Relaxed crystal structures

Mg4AuSn (Pnma), relaxed in r2SCAN:
{"group": "Pnma", "cell": {"a": 7.834, "b": 3.572, "c": 18.182}, "sites": [["Mg", "4c", 0.018, 0.25, 0.0641], ["Mg", "4c", 0.0657, 0.25, 0.7997], ["Mg", "4c", 0.1176, 0.25, 0.3459], ["Mg", "4c", 0.1249, 0.25, 0.5473], ["Au", "4c", 0.2488, 0.25, 0.9419], ["Sn", "4c", 0.2531, 0.25, 0.1882]]}

Rh4SnSb (Cmcm), relaxed in r2SCAN:
{"group": "Cmcm", "cell": {"a": 4.03, "b": 12.91, "c": 7.344}, "sites": [["Rh", "4a", 0, 0, 0], ["Rh", "4c", 0, 0.156, 0.25], ["Rh", "8f", 0, 0.3407, 0.0355], ["Sn", "4c", 0, 0.5168, 0.25], ["Sb", "4c", 0, 0.7979, 0.25]]}

Rh4SnSb (Pmn21), relaxed in r2SCAN:
{"group": "Pmn2_1", "cell": {"a": 4.226, "b": 5.642, "c": 7.984}, "sites": [["Rh", "2a", 0, 0.7892, 0.215], ["Rh", "2a", 0, 0.287, 0.289], ["Rh", "2a", 0, 0.9232, 0.5714], ["Rh", "2a", 0, 0.407, 0.9333], ["Sn", "2a", 0, 0.4569, 0.6056], ["Sb", "2a", 0, 0.9499, 0.8994]]}

Pd4GaSn (Pnma), relaxed in r2SCAN:
{"group": "Pnma", "cell": {"a": 6.978, "b": 3.441, "c": 16.032}, "sites": [["Pd", "4c", 0.0091, 0.25, 0.0673], ["Pd", "4c", 0.0512, 0.25, 0.7927], ["Pd", "4c", 0.1286, 0.25, 0.5537], ["Pd", "4c", 0.1302, 0.25, 0.3437], ["Ga", "4c", 0.2544, 0.25, 0.9454], ["Sn", "4c", 0.2609, 0.25, 0.1869]]}

Pd4GaSn (Pmn21), relaxed in r2SCAN:
{"group": "Pmn2_1", "cell": {"a": 4.125, "b": 5.696, "c": 8.042}, "sites": [["Pd", "2a", 0, 0.8078, 0.215], ["Pd", "2a", 0, 0.2966, 0.304], ["Pd", "2a", 0, 0.9316, 0.5697], ["Pd", "2a", 0, 0.3826, 0.9405], ["Sn", "2a", 0, 0.4639, 0.6171], ["Ga", "2a", 0, 0.9469, 0.8941]]}

Pd4GaSn (Pmn21), relaxed in OFR2:
{"group": "Pmn2_1", "cell": {"a": 4.106, "b": 5.654, "c": 8.015}, "sites": [["Pd", "2a", 0, 0.8095, 0.215], ["Pd", "2a", 0, 0.2982, 0.301], ["Pd", "2a", 0, 0.9312, 0.5683], ["Pd", "2a", 0, 0.3832, 0.9388], ["Sn", "2a", 0, 0.4615, 0.6151], ["Ga", "2a", 0, 0.9454, 0.8929]]}

V4AlSn (Cmmm), relaxed in r2SCAN:
{"group": "Cmmm", "cell": {"a": 4.575, "b": 8.813, "c": 4.556}, "sites": [["V", "4i", 0, 0.3157, 0], ["V", "4j", 0, 0.178, 0.5], ["Al", "2a", 0, 0, 0], ["Sn", "2c", 0.5, 0, 0.5]]}

V4AlSn (P3m1), relaxed in r2SCAN:
{"group": "P3m1", "cell": {"a": 4.441, "c": 5.483}, "sites": [["V", "1a", 0, 0, 0], ["V", "1a", 0, 0, 0.4723], ["V", "1b", "1/3", "2/3", 0.6576], ["V", "1c", "2/3", "1/3", 0.292], ["Al", "1b", "1/3", "2/3", 0.179], ["Sn", "1c", "2/3", "1/3", 0.7889]]}

Ti4GaSn (P-6m2), relaxed in r2SCAN:
{"group": "P-6m2", "cell": {"a": 4.631, "c": 5.549}, "sites": [["Ti", "1a", 0, 0, 0], ["Ti", "1d", "1/3", "2/3", 0.5], ["Ti", "2i", "2/3", "1/3", 0.2503], ["Ga", "1b", 0, 0, 0.5], ["Sn", "1c", "1/3", "2/3", 0]]}

V4AlSn (Cmmm), relaxed in LDA:
{"group": "Cmmm", "cell": {"a": 4.422, "b": 8.753, "c": 4.402}, "sites": [["V", "4i", 0, 0.3063, 0], ["V", "4j", 0, 0.1836, 0.5], ["Al", "2a", 0, 0, 0], ["Sn", "2c", 0.5, 0, 0.5]]}
